Relaxed structures: amorphous C80B15Si5 at 2.995 g/cm³

A learned potential made each cell by melting and quenching, and DFT then relaxed it at 0 K.

A cell of the glass, at a fixed density (B16C83Si5), relaxed in r2SCAN+rVV10:
104
Lattice="8.9896 0 0 0 8.9896 0 0 0 8.9896" pbc="T T T"
C 7.886 6.696 0.104
C 7.932 8.174 0.594
C 7.152 4.422 0.744
C 2.401 7.436 0.663
C 5.68 4.146 0.793
C 5.333 2.765 0.906
B 1.208 6.462 0.904
C 7.168 5.936 1.166
B 1.644 1.588 1.251
C 7.842 2.109 1.322
C 2.958 3.587 1.343
C 0.432 4.146 1.323
C 5.516 6.33 1.272
Si 5.623 0.162 1.529
B 4.044 2.514 1.586
C 1.535 3.122 1.741
C 7.981 3.544 1.703
C 5.115 4.987 1.903
C 7.663 8.56 1.923
C 3.626 4.698 2.049
B 2.602 7.746 2.109
B 0.544 5.591 2.221
C 5.214 7.538 2.182
B 7.484 1.068 2.376
C 1.396 0.643 2.545
C 7.914 6.123 2.525
C 1.481 8.292 2.948
Si 4.298 1.297 3.034
C 3.016 5.381 3.009
C 7.593 7.545 3.038
C 3.867 7.652 2.972
C 1.452 2.882 3.223
C 7.749 3.809 3.176
C 5.725 4.926 3.335
C 6.068 7.523 3.423
C 7.282 5.172 3.526
C 1.569 5.31 3.525
C 1.3 1.543 3.641
C 3.814 6.367 3.772
C 7.458 1.477 3.93
C 5.305 6.205 4.016
C 1.58 3.922 4.112
C 4.094 8.732 4.056
C 7.792 2.906 4.167
C 1.059 7.745 4.308
C 8.447 8.007 4.329
C 4.86 2.29 4.447
C 5.637 8.708 4.443
B 5.177 3.82 4.487
C 8.382 0.521 4.665
C 6.086 1.337 4.735
C 1.546 6.337 4.665
C 7.255 5.733 5.047
C 3.066 6.317 5.04
B 1.145 1.056 5.116
C 5.675 5.9 5.412
C 7.631 7.253 5.411
C 3.292 8.755 5.358
C 7.877 3.373 5.538
C 1.694 3.582 5.483
C 1.734 8.595 5.479
C 6.253 8.1 5.684
Si 3.545 1.65 5.823
C 4.979 4.653 5.863
B 3.4 5.108 5.917
C 1.668 2.242 6.045
C 7.727 4.681 5.951
B 8.507 0.895 6.131
B 1.086 5.834 6.08
B 3.798 7.367 6.09
C 6.404 1.608 6.298
C 5.345 7.063 6.282
C 7.836 2.262 6.516
C 1.907 4.598 6.517
C 6.55 0.144 6.775
C 8.124 7.32 6.84
C 1.616 7.857 6.975
C 5.593 2.603 7.248
C 5.678 4.224 7.204
C 0.485 6.727 7.175
C 8.036 8.823 7.186
C 7.182 4.895 7.323
C 2.993 7.307 7.363
C 4.055 2.377 7.469
B 1.591 2.414 7.643
C 7.171 6.487 7.753
C 5.757 7.018 7.776
C 1.538 3.993 7.886
B 5.707 8.563 7.912
C 7.996 2.628 7.973
C 7.89 4.089 8.384
B 3.664 1.179 8.451
Si 3.271 3.846 8.494
C 4.923 4.746 8.482
C 8.362 0.188 8.628
B 5.441 1.954 8.632
C 3.395 6.978 8.618
Si 1.376 8.703 8.589
C 2.108 1.347 8.748
C 0.356 4.569 8.748
C 0.324 6.125 8.659
C 4.855 6.309 8.791
C 4.987 0.464 8.868
C 8.138 1.666 8.959

A cell of the glass, at a fixed density (B14C78Si5), relaxed in r2SCAN+rVV10:
97
Lattice="8.7988 0 0 0 8.7988 0 0 0 8.7988" pbc="T T T"
C 5.742 0.944 0.197
C 6.139 6.564 0.21
C 2.145 2.114 0.286
C 7.16 1.512 0.526
B 0.522 8.483 0.813
C 7.238 3.999 1.022
C 3.392 4.074 1.037
C 1.954 6.4 1.029
C 8.407 6.425 1.033
C 5.008 0.265 1.13
C 3.46 8.752 1.119
C 8.071 0.49 1.242
Si 5.229 3.778 1.208
C 1.141 2.378 1.317
C 7.071 6.975 1.285
C 3.272 7.133 1.303
C 7.006 2.656 1.566
C 0.754 7.176 1.644
B 2.806 2.743 1.652
C 2.223 4.896 1.679
C 1.251 3.669 1.947
B 7.747 5.261 1.9
C 0.266 1.367 2.129
C 7.174 8.346 2.111
C 5.763 0.157 2.431
C 3.164 0.467 2.47
C 3.21 1.8 2.804
B 8.07 2.422 2.822
C 3.381 6.867 2.846
Si 5.829 2.006 2.9
Si 5.902 5.075 3.054
C 0.378 3.617 3.166
B 2.408 5.573 3.165
C 0.535 7.309 3.151
B 4.877 6.755 3.291
C 8.407 4.927 3.392
C 7.945 8.15 3.417
B 0.416 0.547 3.493
C 2.969 8.207 3.47
C 5.345 8.231 3.725
C 0.727 5.973 3.805
C 1.534 8.236 3.884
C 7.243 1.979 4.072
C 3.07 2.024 4.207
C 7.179 4.522 4.381
C 0.938 3.273 4.457
B 7.793 0.6 4.614
B 6.628 7.992 4.636
C 4.072 8.554 4.576
Si 3.106 4.763 4.834
C 2.293 3.023 4.966
C 3.616 1.08 5.07
C 7.324 3.082 5.061
C 6.216 6.652 5.234
B 0.586 0.552 5.323
C 0.757 6.356 5.299
C 1.268 7.906 5.33
C 7.069 5.491 5.51
C 8.79 3.129 5.58
C 4.894 6.41 5.645
C 3.977 7.564 5.746
C 2.079 5.907 5.978
C 7.031 0.189 6.094
C 6.308 2.699 6.115
C 8.407 5.82 6.109
C 2.449 7.367 6.147
C 0.669 1.905 6.243
B 4.494 4.984 6.279
C 3.185 1.331 6.354
C 2.2 2.362 6.432
C 6.132 1.38 6.549
B 0.17 4.366 6.533
B 6.278 5.061 6.802
C 5.612 3.701 6.898
C 7.947 8.186 7.129
C 8.013 6.665 7.337
B 3.753 7.974 7.316
C 2.169 5.377 7.387
C 8.763 1.591 7.464
C 0.111 0.191 7.646
C 3.706 0.742 7.565
C 1.342 4.186 7.604
C 3.645 5.106 7.629
C 2.135 7.582 7.699
C 5.111 1.467 7.78
C 2.272 3.053 7.842
C 6.654 6.166 7.798
C 4.918 3.058 8.076
C 0.127 4.578 8.245
C 7.933 2.286 8.278
C 3.558 3.774 8.295
C 1.598 6.38 8.321
C 1.465 8.703 8.33
C 0.085 6.092 8.438
C 7.935 3.694 8.585
C 2.668 0.776 8.739
Si 4.349 6.511 8.713

A cell of the glass, at a fixed density (B16C82Si5), relaxed in r2SCAN+rVV10:
103
Lattice="8.9621 0 0 0 8.9621 0 0 0 8.9621" pbc="T T T"
C 1.666 5.92 0.005
C 6.007 3.84 0.056
C 1.351 4.627 0.083
C 1.311 2.171 0.18
C 5.281 6.511 0.223
C 4.59 4.193 0.314
C 2.114 3.5 0.624
C 3.16 8.017 0.619
C 8.633 0.594 0.676
C 4.402 5.439 0.77
C 2.429 6.735 0.994
C 6.942 8.094 0.965
C 0.705 1.311 1.225
B 6.848 3.58 1.298
C 8.355 4.059 1.32
C 6.233 7 1.342
B 3.476 1.407 1.535
C 7.924 8.864 1.608
C 3.455 5.915 1.797
C 1.276 7.264 1.85
C 3.197 8.815 1.897
Si 5.814 2.135 2.244
C 2.097 3.635 2.164
B 8.481 5.262 2.303
B 0.472 3.519 2.437
C 0.134 6.671 2.444
C 1.783 8.484 2.479
C 0.979 0.738 2.624
C 2.891 2.403 2.684
C 2.622 5.021 2.712
B 6.086 6.445 2.777
C 8.434 0.093 2.941
C 4.342 6.731 2.866
C 4.098 8.21 2.989
Si 6.189 4.475 3.252
C 4.293 2.618 3.37
B 1.586 6.14 3.365
C 8.458 7.628 3.545
B 5.235 0.083 3.627
C 1.993 1.549 3.658
Si 7.535 1.684 3.672
C 8.934 2.838 3.729
C 1.86 7.804 3.854
C 3.383 4.904 4.026
C 7.047 7.101 4.042
C 4.544 3.918 4.126
C 4.483 1.367 4.171
Si 8.398 4.549 4.218
C 4 6.215 4.166
C 3.157 8.303 4.343
C 3.107 0.854 4.599
C 1.079 2.306 4.593
C 6.241 8.29 4.619
C 0.531 7.89 4.692
C 1.071 5.505 4.76
C 2.362 4.767 5.175
C 3.82 7.243 5.216
B 7.329 0.29 5.329
B 1.958 3.324 5.294
B 5.343 1.568 5.411
C 6.817 1.716 5.403
C 7.197 6.305 5.398
C 8.838 0.028 5.632
C 0.678 6.687 5.59
C 5.208 7.716 5.702
Si 4.981 4.495 5.866
B 0.648 1.508 6.019
C 3.157 1.303 6.063
B 5.846 6.375 6.233
C 8.319 6.405 6.16
B 7.353 2.803 6.342
C 2.627 2.798 6.48
C 3.178 5.089 6.513
C 4.515 1.132 6.613
C 3.101 6.731 6.562
C 1.627 6.98 6.684
C 4.79 8.609 6.819
C 2.045 1.478 6.902
C 8.756 2.55 6.853
C 6.265 3.723 6.879
B 0.093 8.927 7.151
C 3.154 3.832 7.328
C 3.672 7.838 7.507
C 8.472 6.274 7.679
C 1.257 8.065 7.665
C 6.025 6.12 7.863
B 7.181 7.128 7.916
C 7.777 1.985 8.021
C 6.644 4.765 7.974
C 0.905 6.673 7.998
C 4.955 1.419 8.093
B 6.193 2.511 8.085
C 8.052 4.977 8.112
C 5.42 8.872 8.207
C 8.063 0.545 8.269
C 2.386 1.217 8.325
C 0.081 2.76 8.29
C 2.491 8.628 8.327
C 6.885 8.531 8.468
C 3.462 3.354 8.828
C 8.941 4.132 8.824
C 4.448 7.741 8.819
C 3.7 1.838 8.914

A cell of the glass, at a fixed density (B14C78Si5), relaxed in r2SCAN+rVV10:
97
Lattice="8.7988 0 0 0 8.7988 0 0 0 8.7988" pbc="T T T"
C 8.141 1.165 0.039
C 4.164 1.26 0.183
C 0.259 3.693 0.23
C 0.356 6.815 0.435
B 3.427 2.569 0.473
C 5.834 3.098 0.518
C 4.382 3.78 0.486
C 7.796 6.106 0.527
C 5.588 1.576 0.665
C 2.901 7.591 0.699
C 4.107 6.566 0.8
B 7.824 4.523 0.926
C 6.883 7.27 1.032
C 3.459 0.23 1.102
B 5.273 7.582 1.116
C 2.179 2.351 1.283
C 0.914 3.117 1.52
C 6.769 3.639 1.639
C 2.315 1.028 1.659
Si 8.629 1.47 1.842
C 4.13 4.316 1.855
Si 1.253 7.39 1.936
C 3.98 5.678 1.974
C 5.603 1.066 2.11
C 7.334 8.03 2.133
C 4.624 8.649 2.106
C 1.287 0.404 2.421
C 7.037 0.607 2.511
C 6.54 3.138 2.89
C 4.17 3.357 2.918
Si 1.115 4.471 2.852
C 5.285 2.301 3.019
C 8.2 7.444 3.055
C 1.965 6.192 3.157
C 3.515 6.361 3.201
C 4.207 7.946 3.412
C 7.692 6.196 3.505
C 8.333 5.045 3.649
B 1.845 0.398 3.996
C 7.475 0.717 3.972
C 1.867 3.464 4.142
C 3.387 3.36 4.172
C 8.331 1.96 4.289
B 1.126 2.081 4.286
C 7.265 3.057 4.269
C 8.198 8.237 4.349
C 5.182 1.791 4.43
C 6.545 6.374 4.423
B 5.235 7.165 4.377
C 3.278 8.684 4.386
C 3.458 5.919 4.733
C 1.932 6.073 4.724
C 7.663 4.382 4.77
C 6.296 0.968 4.854
C 0.746 8.339 5.007
B 3.872 2.184 5.076
C 6.331 2.429 5.247
C 1.806 4.54 5.239
C 6.5 5.216 5.212
C 3.402 4.512 5.284
C 4.271 6.872 5.567
C 0.037 1.812 5.683
C 1.348 7.094 5.699
B 7.241 7.627 5.653
C 3.619 8.218 5.798
C 0.677 0.605 5.976
C 6.258 0.118 6.057
Si 0.238 4.494 6.247
C 5.654 5.07 6.414
C 3.709 2.34 6.588
B 4.274 4.053 6.558
C 6.706 2.487 6.719
C 8.348 2.701 6.74
C 0.444 6.341 6.678
C 4.835 8.776 6.702
C 4.89 6.359 6.842
B 2.382 7.902 6.769
C 7.946 7.046 6.974
C 1.368 0.365 7.212
C 6.484 1.101 7.166
C 2.436 2.618 7.275
B 4.27 1.219 7.44
C 6.639 4.931 7.53
B 5.449 7.621 7.526
C 1.467 1.763 7.694
B 2.401 4.013 7.825
B 6.348 3.51 7.908
C 7.355 5.996 7.898
C 0.089 2.339 8.122
C 3.805 4.581 8.088
C 3.874 6.044 8.14
C 2.591 6.949 8.078
C 1.199 6.144 8.186
Si 8.765 8.323 8.164
C 1.155 4.653 8.262
C 6.601 0.803 8.606
C 6.216 8.11 8.752

A cell of the glass, at a fixed density (B16C82Si5), relaxed in r2SCAN+rVV10:
103
Lattice="8.9621 0 0 0 8.9621 0 0 0 8.9621" pbc="T T T"
B 0.011 4.457 0.179
B 5.153 6.453 0.317
C 6.227 4.7 0.532
C 1.384 6.743 0.53
C 5.059 0.715 0.677
C 3.696 3.979 0.656
C 7.812 7.528 0.696
Si 1.268 0.72 0.761
C 5.642 2.173 0.753
C 2.913 8.559 0.779
C 8.146 2.897 0.941
C 0.954 5.383 1.01
C 0.224 7.679 1.031
B 2.263 4.489 1.406
C 2.571 7.268 1.371
C 3.815 0.554 1.494
C 6.929 2.26 1.631
C 4.635 3.092 1.612
C 5.66 6.476 1.763
C 6.881 7.351 1.79
C 6.284 5.066 1.977
Si 5.701 8.822 2.131
C 0.636 1.409 2.415
B 0.229 3.021 2.371
C 0.314 5.787 2.369
B 3.767 2.147 2.493
C 3.248 6.592 2.48
C 0.536 7.339 2.47
C 7.034 1.014 2.561
C 1.648 3.877 2.739
C 5.498 3.924 2.688
B 7.731 5.277 2.755
C 4.658 6.951 2.777
B 8.453 0.531 2.915
B 3.918 0.418 3.02
C 6.643 2.974 2.987
B 2.032 7.625 3.048
C 7.318 7.465 3.11
C 2.679 2.912 3.36
C 1.205 5.261 3.474
C 8.615 7.97 3.463
C 8.007 3.463 3.555
C 2.398 6.197 3.668
C 6.238 1.674 3.76
C 2.757 8.802 3.839
C 4.775 1.309 3.905
Si 1.756 1.403 3.885
C 4.85 4.084 4.054
C 5.16 7.019 4.099
C 6.497 7.36 4.214
C 3.519 3.63 4.299
C 7.84 4.917 4.266
C 0.215 5.603 4.665
C 8.842 7.254 4.818
C 6.898 1.277 5.069
C 2.926 6.399 5.077
Si 8.301 2.519 5.195
C 3.486 8.488 5.203
C 5.485 4.237 5.284
C 4.334 7.104 5.255
C 7.393 7.325 5.422
B 6.763 8.714 5.357
C 4.329 0.878 5.47
C 1.086 1.955 5.534
C 6.891 4.789 5.537
C 3.113 3.838 5.635
C 2.38 7.611 5.897
C 0.825 7.778 5.928
C 5.77 0.681 6.031
B 2.509 5.239 6.044
B 0.781 5.32 6.107
C 2.316 2.696 6.233
C 6.79 6.168 6.306
C 4.506 4.01 6.421
C 3.484 1.706 6.536
C 7.668 3.802 6.462
Si 0.941 0.528 6.726
C 0.037 4.206 6.785
C 5.382 6.563 6.785
C 0.415 6.731 7.01
C 3.258 5.886 7.179
B 7.871 6.77 7.258
C 2.863 7.266 7.343
C 4.354 2.743 7.377
C 4.572 5.257 7.366
C 2.688 0.818 7.511
C 6.008 0.8 7.522
C 1.929 3.042 7.705
C 7.162 3.206 7.778
C 0.535 3.509 7.943
C 7.365 0.25 7.953
B 5.803 2.343 8.047
B 1.531 6.842 8.015
C 8.576 0.966 8.103
B 3.409 8.556 8.146
C 5.638 7.444 8.177
C 7.185 7.732 8.315
C 5.005 8.877 8.298
C 8.396 2.457 8.377
C 2.307 1.857 8.541
C 3.263 3.08 8.452
C 7.374 4.236 8.9
C 4.82 5 8.883

A cell of the glass, at a fixed density (B14C78Si5), relaxed in r2SCAN+rVV10:
97
Lattice="8.7988 0 0 0 8.7988 0 0 0 8.7988" pbc="T T T"
B 6.921 5.416 0.035
B 7.463 3.7 0.202
C 1.493 4.69 0.391
C 3.251 6.683 0.4
C 7.6 7.013 0.372
C 2.097 2.22 0.542
C 4.744 6.334 0.509
C 5.391 7.765 0.687
C 0.203 6.73 0.816
C 4.629 3.323 0.946
C 2.611 5.496 0.876
C 1.015 8.14 0.899
C 5.368 1.9 1.038
C 8.779 0.468 1.164
C 4.116 1.009 1.241
C 6.6 7.31 1.32
C 0.993 1.652 1.538
C 3.044 2.948 1.556
C 7.563 3.005 1.729
B 6.897 4.443 1.72
C 4.501 8.465 1.716
C 0.936 4.353 1.828
C 3.29 7.531 1.839
C 5.321 4.202 2.011
C 4.998 5.738 1.985
C 0.219 2.981 2.216
C 2.89 5.301 2.155
C 0.228 5.955 2.2
C 1.872 8.106 2.192
C 3.322 1.717 2.339
C 6.348 2.126 2.312
B 7.92 0.016 2.481
C 2.321 4.036 2.456
C 6.297 6.548 2.521
C 1.92 0.933 2.614
C 7.531 5.6 2.706
C 3.752 6.3 2.703
C 6.64 0.78 3.059
C 5.454 3.093 3.2
C 1.012 7.106 3.157
C 5.313 8.713 3.151
C 4.189 2.179 3.569
C 0.904 2.717 3.588
C 8.586 7.97 3.597
C 5.661 7.342 3.744
C 2.036 3.678 3.889
C 4.374 0.727 3.978
C 1.272 1.375 4.041
C 7.523 5.304 4.181
B 4.233 6.548 4.226
B 2.021 6.582 4.33
C 7.183 1.029 4.539
B 0.037 0.428 4.618
C 3.203 2.801 4.58
Si 6.112 4.209 4.695
C 3.348 0.254 4.779
C 1.781 5.004 4.786
Si 7.213 7.271 4.779
C 3.086 7.531 5.048
C 2.436 1.491 5.072
C 4.602 5.143 5.16
Si 0.097 5.382 5.316
C 6.333 1.416 5.579
C 3.864 3.795 5.703
B 2.39 4.157 5.949
C 0.443 8.493 6.093
Si 4.808 0.671 6.324
C 6.78 3.785 6.444
C 0.546 7.006 6.392
C 2.157 1.663 6.568
Si 5.242 6.035 6.604
B 3.445 7.468 6.597
C 7.991 7.686 6.613
C 6.864 2.287 6.67
C 0.217 3.172 6.655
C 8.174 4.365 6.666
C 1.629 3.117 6.838
C 4.976 7.777 6.812
C 8.255 2.083 6.861
B 4.114 3.158 7.129
C 1.216 0.547 7.198
C 3.527 1.654 7.346
C 1.319 6.531 7.527
C 8.746 1.091 7.636
C 6.296 3.294 7.827
C 2.606 7.111 7.861
C 7.397 7.971 8.002
B 5.81 8.368 8.039
C 8.209 4.857 8.099
C 4.899 3.866 8.301
C 5.374 5.397 8.298
B 1.709 3.368 8.402
B 1.98 8.654 8.425
C 0.624 5.66 8.499
B 6.289 1.225 8.636
C 7.872 0.629 8.689
C 3.069 1.088 8.787
